Relaxed surfaces of Nb6PtCu (Pm-3)

Miller indices refer to the conventional cell with roughly a = 5.2 Å. A slab's termination, or an adsorbate's site, needn't be the most stable one. Unless it was free, the lattice is the bulk crystal's, which may come from another functional.

A (110) slab (3 Cu, 18 Nb and 3 Pt atoms), relaxed in RPBE with the first 12 atoms held:
24
Lattice="5.1882 0 0 0 7.3372 0 0 0 24.8726" pbc="T T F"
Pt 0 0.171 6.381
Cu 2.594 3.648 6.448
Nb 2.594 0.723 7.085
Nb 0 2.893 7.107
Nb 1.298 5.515 8.031
Nb 3.89 5.515 8.031
Nb 0 0.996 8.935
Nb 2.594 2.664 8.878
Cu 2.594 0 9.809
Pt 0 3.669 9.809
Nb 2.594 4.582 10.722
Nb 0 6.416 10.73
Nb 1.293 1.842 11.661
Nb 3.895 1.842 11.661
Nb 0 4.618 12.602
Nb 2.594 6.433 12.63
Pt 0 0.072 13.436
Cu 2.594 3.641 13.406
Nb 2.594 1.005 14.543
Nb 0 2.765 14.525
Nb 1.308 5.491 15.188
Nb 3.88 5.491 15.188
Nb 0 0.674 16.033
Nb 2.594 3.059 16.06

A (110) slab (3 Cu, 18 Nb and 3 Pt atoms), relaxed in RPBE with the first 12 atoms held:
24
Lattice="5.1882 0 0 0 7.3372 0 0 0 24.8726" pbc="T T F"
Nb 2.594 3.046 6.339
Nb 0 0.661 6.363
Nb 1.308 5.477 7.219
Nb 3.88 5.477 7.219
Nb 2.594 0.985 7.858
Nb 0 2.751 7.869
Pt 0 0.052 8.958
Cu 2.594 3.633 8.988
Nb 0 4.59 9.817
Nb 2.594 6.424 9.809
Nb 1.291 1.834 10.73
Nb 3.897 1.834 10.73
Nb 2.594 4.587 11.732
Nb 0 6.394 11.695
Pt 0 3.653 12.572
Cu 2.594 7.333 12.553
Nb 0 0.986 13.459
Nb 2.594 2.647 13.525
Nb 1.297 5.512 14.37
Nb 3.891 5.512 14.37
Nb 2.594 0.708 15.299
Nb 0 2.892 15.272
Cu 2.594 3.638 15.947
Pt 0 0.17 16.02

A (110) slab with C added as an adsorbate (1 C, 6 Cu, 36 Nb and 6 Pt atoms), relaxed in RPBE with the first 24 atoms held:
49
Lattice="5.1882 7.3372 0 -5.1882 7.3372 0 0 0 24.8726" pbc="T T F"
Pt 0 0.171 6.381
Pt 0 7.509 6.381
Cu -2.594 10.985 6.448
Cu 2.594 10.985 6.448
Nb 0 2.893 7.107
Nb -2.594 8.06 7.085
Nb 2.594 8.06 7.085
Nb 0 10.23 7.107
Nb -3.89 5.515 8.031
Nb -1.298 5.515 8.031
Nb 1.298 5.515 8.031
Nb 3.89 5.515 8.031
Nb 0 0.996 8.935
Nb 0 8.333 8.935
Nb -2.594 10.001 8.878
Nb 2.594 10.001 8.878
Pt 0 3.669 9.809
Cu -2.594 7.337 9.809
Cu 2.594 7.337 9.809
Pt 0 11.006 9.809
Nb -2.594 4.582 10.722
Nb 2.594 4.582 10.722
Nb 0 6.416 10.73
Nb 0 13.753 10.73
Nb 1.289 1.823 11.634
Nb -1.289 9.16 11.633
Nb -1.297 1.834 11.663
Nb 1.297 9.171 11.663
Nb -2.594 6.391 12.534
Nb 0.043 4.578 12.58
Nb 2.594 6.439 12.643
Nb -0.043 11.916 12.579
Cu -2.594 10.995 13.421
Cu 2.594 10.998 13.366
Pt -0.035 0.073 13.54
Pt 0.036 7.409 13.539
Nb -2.594 8.401 14.32
Nb -0.057 2.767 14.52
Nb 2.594 8.398 14.453
Nb 0.056 10.103 14.519
Nb -3.874 5.503 15.136
Nb -1.314 5.503 15.136
Nb 1.307 5.46 15.164
Nb -1.308 12.798 15.164
Nb 2.592 10.394 16.022
Nb -2.592 10.438 16.143
C -2.592 6.939 16.245
Nb -0.89 8.148 16.343
Nb -4.293 8.15 16.344

A (110) slab with C added as an adsorbate (1 C, 6 Cu, 36 Nb and 6 Pt atoms), relaxed in RPBE with the first 24 atoms held:
49
Lattice="5.1882 7.3372 0 -5.1882 7.3372 0 0 0 24.8726" pbc="T T F"
Pt 0 0.171 6.381
Pt 0 7.509 6.381
Cu -2.594 10.985 6.448
Cu 2.594 10.985 6.448
Nb 0 2.893 7.107
Nb -2.594 8.06 7.085
Nb 2.594 8.06 7.085
Nb 0 10.23 7.107
Nb -3.89 5.515 8.031
Nb -1.298 5.515 8.031
Nb 1.298 5.515 8.031
Nb 3.89 5.515 8.031
Nb 0 0.996 8.935
Nb 0 8.333 8.935
Nb -2.594 10.001 8.878
Nb 2.594 10.001 8.878
Pt 0 3.669 9.809
Cu -2.594 7.337 9.809
Cu 2.594 7.337 9.809
Pt 0 11.006 9.809
Nb -2.594 4.582 10.722
Nb 2.594 4.582 10.722
Nb 0 6.416 10.73
Nb 0 13.753 10.73
Nb -3.887 9.15 11.618
Nb 3.884 9.151 11.617
Nb -1.286 9.183 11.699
Nb 1.283 9.182 11.699
Nb -0.001 4.664 12.54
Nb -2.609 6.431 12.63
Nb 2.605 6.43 12.631
Nb -0.002 11.909 12.62
Pt -0.002 0.028 13.493
Pt -0.003 7.366 13.455
Cu -2.573 10.984 13.46
Cu 2.568 10.985 13.459
Nb -0.003 2.725 14.21
Nb -2.593 8.317 14.532
Nb 2.586 8.317 14.531
Nb -0.003 10.094 14.59
Nb -3.888 5.571 15.196
Nb 3.883 5.569 15.195
Nb -1.28 5.357 15.273
Nb 1.274 5.356 15.275
Nb -0.004 7.99 15.989
Nb -0.004 1.231 16.233
Nb -3.011 10.376 16.19
Nb 3 10.376 16.19
C -0.007 3.562 16.329

A (110) slab (6 Cu, 36 Nb and 6 Pt atoms), relaxed in RPBE with the first 24 atoms held:
48
Lattice="5.1882 7.3372 0 -5.1882 7.3372 0 0 0 24.8726" pbc="T T F"
Pt 0 0.171 6.381
Pt 0 7.509 6.381
Cu -2.594 10.985 6.448
Cu 2.594 10.985 6.448
Nb 0 2.893 7.107
Nb -2.594 8.06 7.085
Nb 2.594 8.06 7.085
Nb 0 10.23 7.107
Nb -3.89 5.515 8.031
Nb -1.298 5.515 8.031
Nb 1.298 5.515 8.031
Nb 3.89 5.515 8.031
Nb 0 0.996 8.935
Nb 0 8.333 8.935
Nb -2.594 10.001 8.878
Nb 2.594 10.001 8.878
Pt 0 3.669 9.809
Cu -2.594 7.337 9.809
Cu 2.594 7.337 9.809
Pt 0 11.006 9.809
Nb -2.594 4.582 10.722
Nb 2.594 4.582 10.722
Nb 0 6.416 10.73
Nb 0 13.753 10.73
Nb -1.291 1.841 11.664
Nb 1.292 1.842 11.662
Nb -1.291 9.178 11.662
Nb 1.291 9.18 11.664
Nb 0.001 4.616 12.603
Nb -2.594 6.425 12.632
Nb 2.594 6.427 12.63
Nb -0.001 11.954 12.603
Pt -0.001 0.07 13.434
Pt 0 7.407 13.434
Cu -2.594 10.975 13.408
Cu 2.594 10.976 13.408
Nb 0 2.765 14.528
Nb -2.595 8.34 14.535
Nb 2.593 8.339 14.544
Nb -0.001 10.102 14.528
Nb -3.881 5.489 15.193
Nb -1.306 5.489 15.192
Nb 1.31 5.488 15.19
Nb 3.879 5.488 15.19
Nb 0.011 0.672 16.031
Nb -0.008 8.009 16.031
Nb -2.595 10.387 16.063
Nb 2.594 10.391 16.06
